Relaxed structures: P-3m1 Nd2O3(0001) on F-43m GaAs(111)B

4 cells of Nd2O3(0001) on 4 of GaAs(111)B, with [1-210] along [10-1]; the film is strained by +4.0% and +4.0% in the plane and −5.9% along its normal. The learned potential PET-MAD placed the film on the substrate, for up to three pairs of terminations. DFT then relaxed up to 6 Å on each side of the interface, with the rest of the substrate held and the rest of the film rigid, and the same atoms of each slab alone.

The strained slab of P-3m1 Nd2O3(0001) alone (32 Nd and 48 O atoms), relaxed in r2SCAN+rVV10:
80
Lattice="7.9899 0 0 -3.9949 6.9194 0 0 0 35.84" pbc="T T F"
O 5.99 1.128 7.128
O 1.995 1.168 7.838
O 0.026 4.562 7.904
O 3.965 4.562 7.903
Nd 4.129 0.058 8.062
Nd 7.851 0.058 8.062
Nd 5.99 3.259 8.072
Nd 1.995 3.422 8.372
O -0.326 2.069 9.428
O 4.316 2.069 9.428
O 1.995 6.133 9.436
O -2 5.77 9.738
Nd 1.995 0.998 10.865
Nd 5.99 1.128 10.934
Nd -0.119 4.672 10.851
Nd 4.109 4.672 10.851
O 1.995 3.441 10.958
O -2 3.478 11.514
O -3.968 6.882 11.533
O -0.031 6.883 11.533
O 1.995 1.135 13.263
O 5.99 1.135 13.263
O -0.003 4.595 13.263
O 3.992 4.595 13.263
Nd 1.995 3.442 13.819
Nd 5.99 3.442 13.819
Nd -0.002 6.902 13.819
Nd 3.992 6.902 13.819
O -0.002 2.287 15.191
O 3.993 2.287 15.191
O -2 5.747 15.191
O 1.995 5.747 15.191
Nd 1.995 1.135 16.563
Nd 5.99 1.135 16.563
Nd -0.003 4.595 16.563
Nd 3.992 4.595 16.563
O 1.995 3.441 17.12
O 5.99 3.441 17.12
O -0.003 6.901 17.12
O 3.992 6.901 17.12
O 1.995 1.135 18.892
O 5.99 1.135 18.892
O -0.003 4.595 18.892
O 3.992 4.595 18.892
Nd 1.995 3.442 19.448
Nd 5.99 3.442 19.448
Nd -0.002 6.902 19.448
Nd 3.992 6.902 19.448
O -0.002 2.287 20.819
O 3.993 2.287 20.819
O -2 5.747 20.819
O 1.995 5.747 20.819
Nd 1.995 1.135 22.191
Nd 5.99 1.135 22.191
Nd -0.003 4.595 22.191
Nd 3.992 4.595 22.191
O 1.995 3.441 22.748
O 5.99 3.441 22.748
O -0.003 6.901 22.748
O 3.992 6.901 22.748
O 1.995 1.136 24.58
O 5.99 1.136 24.58
O -0.003 4.596 24.58
O 3.992 4.596 24.58
Nd 1.995 3.439 25.201
Nd 5.99 3.439 25.201
Nd -0.002 6.899 25.201
Nd 3.993 6.899 25.201
O -0.006 2.295 26.645
O 3.989 2.295 26.645
O -2.003 5.755 26.645
O 1.992 5.755 26.645
Nd 2.002 1.131 28.145
Nd 5.997 1.131 28.145
Nd 0.004 4.59 28.145
Nd 3.999 4.59 28.145
O 1.999 3.439 28.724
O 5.994 3.439 28.724
O 0.002 6.899 28.724
O 3.997 6.899 28.724

The interface (28 As, 28 Ga, 32 Nd and 48 O atoms), relaxed in r2SCAN+rVV10:
136
Lattice="7.9899 0 0 -3.9949 6.9194 0 0 0 60.48" pbc="T T F"
As -2.003 5.761 7.437
Ga -2.003 3.704 8.995
Ga -3.782 6.794 9.003
Ga -0.223 6.79 9.005
As 5.984 1.148 9.524
Ga 1.994 3.463 9.878
As 1.994 1.129 10.143
As -0.03 4.619 10.143
As 4.017 4.624 10.146
Ga 5.992 1.155 12.241
Ga 1.997 1.166 12.564
Ga 0.011 4.606 12.564
Ga 3.985 4.607 12.568
As 0 2.307 13.299
As 3.995 2.307 13.299
As -1.998 5.766 13.299
As 1.998 5.766 13.299
Ga 0 2.307 15.745
Ga 3.995 2.307 15.745
Ga -1.998 5.766 15.745
Ga 1.998 5.766 15.745
As 0 0 16.561
As 3.995 0 16.561
As -1.997 3.46 16.561
As 1.997 3.46 16.561
Ga 0 0 19.007
Ga 3.995 0 19.007
Ga -1.997 3.46 19.007
Ga 1.997 3.46 19.007
As 1.998 1.153 19.823
As 5.992 1.153 19.823
As 0 4.613 19.823
As 3.995 4.613 19.823
Ga 1.998 1.153 22.269
Ga 5.992 1.153 22.269
Ga 0 4.613 22.269
Ga 3.995 4.613 22.269
As 0 2.307 23.084
As 3.995 2.307 23.084
As -1.998 5.766 23.084
As 1.998 5.766 23.084
Ga -0.005 2.282 25.518
Ga -1.969 5.82 25.53
Ga 1.951 5.83 25.53
Ga 3.982 2.231 25.56
As -1.99 3.487 26.257
As 1.971 3.498 26.264
As 3.988 6.914 26.296
As -0.011 6.876 26.56
Ga 2.354 3.276 28.62
Ga 5.629 3.276 28.616
Ga -0.011 0.057 28.714
Ga 3.978 0.127 29.178
As 3.995 4.688 29.702
As 1.852 1.283 29.761
As 6.107 1.272 29.755
O -0.014 5.768 30.478
Nd -1.846 5.699 32.156
Nd 1.839 5.703 32.15
Nd 3.997 2.366 32.313
O -1.895 3.398 32.401
O 1.9 3.404 32.401
O 3.992 6.74 32.398
Nd 0.003 2.115 32.453
O 2.483 0.826 33.375
O 5.498 0.823 33.369
O -0.002 5.099 33.469
O 4.001 4.365 33.849
Nd 3.998 6.613 34.925
O 0.002 2.15 34.952
Nd 2.097 3.423 34.97
Nd 5.899 3.424 34.972
Nd 0 6.85 35.01
O 3.998 2.242 35.646
O -2.028 5.644 35.62
O 2.031 5.644 35.617
O 2 3.35 37.388
O 5.995 3.35 37.388
O 0.003 6.809 37.388
O 3.997 6.809 37.388
Nd 0.003 2.197 37.944
Nd 3.997 2.197 37.944
Nd -1.995 5.657 37.944
Nd 2 5.657 37.944
O 2 1.042 39.316
O 5.995 1.042 39.316
O 0.003 4.502 39.316
O 3.998 4.502 39.316
Nd 2 3.35 40.688
Nd 5.995 3.35 40.688
Nd 0.002 6.809 40.688
Nd 3.997 6.809 40.688
O 0.002 2.196 41.245
O 3.997 2.196 41.245
O -1.995 5.656 41.245
O 2 5.656 41.245
O 2 3.35 43.016
O 5.995 3.35 43.016
O 0.003 6.809 43.016
O 3.997 6.809 43.016
Nd 0.003 2.197 43.573
Nd 3.997 2.197 43.573
Nd -1.995 5.657 43.573
Nd 2 5.657 43.573
O 2 1.042 44.944
O 5.995 1.042 44.944
O 0.003 4.502 44.944
O 3.998 4.502 44.944
Nd 2 3.35 46.316
Nd 5.995 3.35 46.316
Nd 0.002 6.809 46.316
Nd 3.997 6.809 46.316
O 0.002 2.196 46.873
O 3.997 2.196 46.873
O -1.995 5.656 46.873
O 2 5.656 46.873
O 2 3.351 48.705
O 5.995 3.351 48.705
O 0.002 6.811 48.705
O 3.997 6.811 48.705
Nd 0.003 2.194 49.326
Nd 3.998 2.194 49.326
Nd -1.995 5.654 49.326
Nd 2 5.654 49.326
O 1.997 1.05 50.77
O 5.992 1.05 50.77
O -0.001 4.51 50.77
O 3.994 4.51 50.77
Nd 2.007 3.345 52.27
Nd 6.002 3.345 52.27
Nd 0.009 6.805 52.27
Nd 4.004 6.805 52.27
O 0.007 2.194 52.849
O 4.002 2.194 52.849
O -1.99 5.654 52.849
O 2.004 5.654 52.849
